Relaxed structures: P-3m1 Ge2Sb2Te5(0001) on R-3m Sb2Te3(0001)

7 cells of Ge2Sb2Te5(0001) on 7 of Sb2Te3(0001), with [5-1-40] along [41-50]; the film is strained by +0.9% and +0.9% in the plane and −0.7% along its normal. The learned potential PET-MAD placed the film on the substrate, for up to three pairs of terminations. DFT then relaxed up to 6 Å on each side of the interface, with the rest of the substrate held and the rest of the film rigid, and the same atoms of each slab alone.

The interface (28 Ge, 70 Sb and 133 Te atoms), relaxed in r2SCAN+rVV10:
231
Lattice="-2.141 11.1251 0 -8.5641 -7.4168 0 0 0 76.8" pbc="T T F"
Te -6.418 -3.708 6.952
Te -8.559 0 6.952
Te -4.277 0 6.952
Te -10.7 3.709 6.952
Te -6.418 3.709 6.952
Te -2.136 3.709 6.952
Te -4.277 7.417 6.952
Sb -8.56 -2.469 8.643
Sb -4.278 -2.469 8.643
Sb -6.419 1.239 8.643
Sb -2.137 1.239 8.643
Sb -8.56 4.948 8.643
Sb -4.278 4.948 8.643
Sb -2.137 8.656 8.643
Te -8.562 -4.942 10.616
Te -6.421 -1.234 10.616
Te -2.139 -1.234 10.616
Te -8.562 2.474 10.616
Te -4.28 2.474 10.616
Te -6.421 6.183 10.616
Te -2.139 6.183 10.616
Sb -6.423 -3.708 12.583
Sb -8.564 0 12.583
Sb -4.282 0 12.583
Sb 0 0 12.583
Sb -6.423 3.708 12.583
Sb -2.141 3.708 12.583
Sb -4.282 7.417 12.583
Te -8.564 -2.472 14.284
Te -4.282 -2.472 14.284
Te -6.423 1.236 14.284
Te -2.141 1.236 14.284
Te -8.564 4.944 14.284
Te -4.282 4.944 14.284
Te -2.141 8.653 14.284
Te -8.564 -4.945 17.313
Te -6.423 -1.236 17.313
Te -2.141 -1.236 17.313
Te -8.564 2.472 17.313
Te -4.282 2.472 17.313
Te -6.423 6.181 17.313
Te -2.141 6.181 17.313
Sb -6.423 -3.708 19.014
Sb -8.564 0 19.014
Sb -4.282 0 19.014
Sb 0 0 19.014
Sb -6.423 3.708 19.014
Sb -2.141 3.708 19.014
Sb -4.282 7.417 19.014
Te -8.564 -2.472 20.988
Te -4.282 -2.472 20.988
Te -6.423 1.236 20.988
Te -2.141 1.236 20.988
Te -8.564 4.944 20.988
Te -4.282 4.944 20.988
Te -2.141 8.653 20.988
Sb -8.564 -4.945 22.962
Sb -6.423 -1.236 22.962
Sb -2.141 -1.236 22.962
Sb -8.564 2.472 22.962
Sb -4.282 2.472 22.962
Sb -6.423 6.181 22.962
Sb -2.141 6.181 22.962
Te -6.423 -3.708 24.663
Te -8.564 0 24.663
Te -4.282 0 24.663
Te 0 0 24.663
Te -6.423 3.708 24.663
Te -2.141 3.708 24.663
Te -4.282 7.417 24.663
Te -8.564 -2.472 27.692
Te -4.282 -2.472 27.692
Te -6.423 1.236 27.692
Te -2.141 1.236 27.692
Te -8.564 4.944 27.692
Te -4.282 4.944 27.692
Te -2.141 8.653 27.692
Sb -8.564 -4.945 29.393
Sb -6.423 -1.236 29.393
Sb -2.141 -1.236 29.393
Sb -8.564 2.472 29.393
Sb -4.282 2.472 29.393
Sb -6.423 6.181 29.393
Sb -2.141 6.181 29.393
Te -6.434 -3.712 31.376
Te -8.564 0.001 31.38
Te -4.279 0.001 31.37
Te -6.417 3.7 31.353
Te -2.139 3.725 31.36
Te -4.297 7.422 31.358
Te -2.141 11.123 31.37
Sb -4.301 -2.475 33.337
Sb -6.423 1.234 33.346
Sb -2.143 1.256 33.313
Sb -8.551 4.934 33.331
Sb -4.292 4.947 33.346
Sb -2.152 8.636 33.32
Sb -8.57 -2.469 33.359
Te -8.512 -4.961 35.021
Te -2.168 -1.201 34.987
Te -8.579 2.432 35.019
Te -4.265 2.502 35.043
Te -6.432 -1.22 35.06
Te -6.426 6.172 35.053
Te -2.179 6.17 35.053
Te -5.721 -3.267 38.529
Te -9.063 -0.58 38.533
Te -5.109 0.973 38.547
Te -4.489 5.22 38.535
Te -1.183 2.581 38.569
Te -8.466 3.688 38.569
Te -3.854 9.434 38.597
Sb -8.168 -2.886 40.227
Sb -4.2 -1.315 40.241
Sb -7.549 1.345 40.235
Sb -3.592 2.937 40.241
Sb -6.936 5.59 40.237
Sb -0.214 0.291 40.271
Sb -2.958 7.156 40.25
Te -7.249 -5.181 42.248
Te -6.642 -0.951 42.234
Te -2.669 0.628 42.248
Te -10.002 1.699 42.245
Te -6.036 3.293 42.265
Te -2.046 4.859 42.254
Te -5.401 7.527 42.255
Ge -5.725 -3.244 43.896
Ge -9.089 -0.595 43.896
Ge -5.113 0.994 43.896
Ge -1.137 2.583 43.896
Ge -8.477 3.643 43.896
Ge -4.501 5.232 43.896
Ge -3.89 9.47 43.896
Te -8.17 -2.896 45.602
Te -4.193 -1.307 45.602
Te -0.217 0.282 45.602
Te -7.558 1.342 45.602
Te -3.582 2.931 45.602
Te -6.946 5.58 45.602
Te -2.97 7.169 45.602
Ge -7.257 -5.186 47.31
Ge -6.645 -0.947 47.31
Ge -2.669 0.642 47.31
Ge -10.01 1.701 47.31
Ge -6.033 3.291 47.31
Ge -2.057 4.88 47.31
Ge -5.422 7.529 47.31
Te -5.724 -3.247 48.957
Te -9.089 -0.599 48.957
Te -5.113 0.991 48.957
Te -1.137 2.58 48.957
Te -8.477 3.639 48.957
Te -4.501 5.229 48.957
Te -3.889 9.467 48.957
Sb -8.175 -2.893 50.975
Sb -4.199 -1.304 50.975
Sb -0.222 0.286 50.975
Sb -7.563 1.345 50.975
Sb -3.587 2.935 50.975
Sb -6.951 5.583 50.975
Sb -2.975 7.173 50.975
Te -7.254 -5.192 52.659
Te -6.642 -0.954 52.659
Te -2.666 0.635 52.659
Te -10.007 1.695 52.659
Te -6.03 3.284 52.659
Te -2.054 4.873 52.659
Te -5.419 7.522 52.659
Te -5.72 -3.251 55.75
Te -9.085 -0.602 55.75
Te -5.108 0.988 55.75
Te -1.132 2.577 55.75
Te -8.473 3.636 55.75
Te -4.497 5.226 55.75
Te -3.885 9.464 55.75
Sb -8.169 -2.89 57.436
Sb -4.193 -1.301 57.436
Sb -0.216 0.288 57.436
Sb -7.557 1.348 57.436
Sb -3.581 2.937 57.436
Sb -6.945 5.586 57.436
Sb -2.969 7.175 57.436
Te -7.251 -5.193 59.452
Te -6.64 -0.955 59.452
Te -2.663 0.634 59.452
Te -10.004 1.694 59.452
Te -6.028 3.283 59.452
Te -2.052 4.872 59.452
Te -5.416 7.521 59.452
Ge -5.725 -3.244 61.101
Ge -9.089 -0.595 61.101
Ge -5.113 0.994 61.101
Ge -1.137 2.583 61.101
Ge -8.477 3.643 61.101
Ge -4.501 5.232 61.101
Ge -3.89 9.47 61.101
Te -8.17 -2.896 62.807
Te -4.193 -1.307 62.807
Te -0.217 0.282 62.807
Te -7.558 1.342 62.807
Te -3.582 2.931 62.807
Te -6.946 5.58 62.807
Te -2.97 7.169 62.807
Ge -7.257 -5.186 64.515
Ge -6.645 -0.947 64.515
Ge -2.669 0.642 64.515
Ge -10.01 1.701 64.515
Ge -6.033 3.291 64.515
Ge -2.057 4.88 64.515
Ge -5.422 7.529 64.515
Te -5.722 -3.247 66.161
Te -9.087 -0.598 66.161
Te -5.111 0.991 66.161
Te -1.134 2.58 66.161
Te -8.475 3.64 66.161
Te -4.499 5.229 66.161
Te -3.887 9.467 66.161
Sb -8.171 -2.888 68.161
Sb -4.194 -1.299 68.161
Sb -0.218 0.29 68.161
Sb -7.559 1.35 68.161
Sb -3.583 2.939 68.161
Sb -6.947 5.588 68.161
Sb -2.971 7.177 68.161
Te -7.252 -5.192 69.848
Te -6.641 -0.954 69.848
Te -2.664 0.636 69.848
Te -10.005 1.695 69.848
Te -6.029 3.285 69.848
Te -2.053 4.874 69.848
Te -5.417 7.523 69.848

The strained slab of P-3m1 Ge2Sb2Te5(0001) alone (28 Ge, 28 Sb and 70 Te atoms), relaxed in r2SCAN+rVV10:
126
Lattice="-2.141 11.1251 0 -8.5641 -7.4168 0 0 0 44.8" pbc="T T F"
Te -5.717 -3.25 6.755
Te -9.082 -0.601 6.755
Te -5.106 0.988 6.755
Te -1.129 2.578 6.755
Te -8.47 3.637 6.755
Te -4.494 5.227 6.755
Te -3.882 9.465 6.755
Sb -8.166 -2.891 8.444
Sb -4.19 -1.302 8.444
Sb -0.214 0.288 8.444
Sb -7.555 1.347 8.444
Sb -3.579 2.937 8.444
Sb -6.943 5.585 8.444
Sb -2.967 7.175 8.444
Te -7.25 -5.191 10.441
Te -6.638 -0.953 10.441
Te -2.662 0.637 10.441
Te -10.003 1.696 10.441
Te -6.026 3.286 10.441
Te -2.05 4.875 10.441
Te -5.415 7.524 10.441
Ge -5.725 -3.244 12.092
Ge -9.089 -0.595 12.092
Ge -5.113 0.994 12.092
Ge -1.137 2.583 12.092
Ge -8.477 3.643 12.092
Ge -4.501 5.232 12.092
Ge -3.89 9.47 12.092
Te -8.17 -2.896 13.799
Te -4.193 -1.307 13.799
Te -0.217 0.282 13.799
Te -7.558 1.342 13.799
Te -3.582 2.931 13.799
Te -6.946 5.58 13.799
Te -2.97 7.169 13.799
Ge -7.257 -5.186 15.507
Ge -6.645 -0.947 15.507
Ge -2.669 0.642 15.507
Ge -10.01 1.701 15.507
Ge -6.033 3.291 15.507
Ge -2.057 4.88 15.507
Ge -5.422 7.529 15.507
Te -5.724 -3.247 17.154
Te -9.089 -0.599 17.154
Te -5.113 0.991 17.154
Te -1.137 2.58 17.154
Te -8.477 3.639 17.154
Te -4.501 5.229 17.154
Te -3.889 9.467 17.154
Sb -8.175 -2.893 19.172
Sb -4.199 -1.304 19.172
Sb -0.222 0.286 19.172
Sb -7.563 1.345 19.172
Sb -3.587 2.935 19.172
Sb -6.951 5.583 19.172
Sb -2.975 7.173 19.172
Te -7.254 -5.192 20.856
Te -6.642 -0.954 20.856
Te -2.666 0.635 20.856
Te -10.007 1.695 20.856
Te -6.03 3.284 20.856
Te -2.054 4.873 20.856
Te -5.419 7.522 20.856
Te -5.72 -3.251 23.946
Te -9.085 -0.602 23.946
Te -5.108 0.988 23.946
Te -1.132 2.577 23.946
Te -8.473 3.636 23.946
Te -4.497 5.226 23.946
Te -3.885 9.464 23.946
Sb -8.169 -2.89 25.633
Sb -4.193 -1.301 25.633
Sb -0.216 0.288 25.633
Sb -7.557 1.348 25.633
Sb -3.581 2.937 25.633
Sb -6.945 5.586 25.633
Sb -2.969 7.175 25.633
Te -7.251 -5.193 27.649
Te -6.64 -0.955 27.649
Te -2.663 0.634 27.649
Te -10.004 1.694 27.649
Te -6.028 3.283 27.649
Te -2.052 4.872 27.649
Te -5.416 7.521 27.649
Ge -5.725 -3.244 29.297
Ge -9.089 -0.595 29.297
Ge -5.113 0.994 29.297
Ge -1.137 2.583 29.297
Ge -8.477 3.643 29.297
Ge -4.501 5.232 29.297
Ge -3.89 9.47 29.297
Te -8.17 -2.896 31.003
Te -4.193 -1.307 31.003
Te -0.217 0.282 31.003
Te -7.558 1.342 31.003
Te -3.582 2.931 31.003
Te -6.946 5.58 31.003
Te -2.97 7.169 31.003
Ge -7.257 -5.186 32.712
Ge -6.645 -0.947 32.712
Ge -2.669 0.642 32.712
Ge -10.01 1.701 32.712
Ge -6.033 3.291 32.712
Ge -2.057 4.88 32.712
Ge -5.422 7.529 32.712
Te -5.722 -3.247 34.358
Te -9.087 -0.598 34.358
Te -5.111 0.991 34.358
Te -1.134 2.58 34.358
Te -8.475 3.64 34.358
Te -4.499 5.229 34.358
Te -3.887 9.467 34.358
Sb -8.171 -2.888 36.357
Sb -4.194 -1.299 36.357
Sb -0.218 0.29 36.357
Sb -7.559 1.35 36.357
Sb -3.583 2.939 36.357
Sb -6.947 5.588 36.357
Sb -2.971 7.177 36.357
Te -7.252 -5.192 38.045
Te -6.641 -0.954 38.045
Te -2.664 0.636 38.045
Te -10.005 1.695 38.045
Te -6.029 3.285 38.045
Te -2.053 4.874 38.045
Te -5.417 7.523 38.045
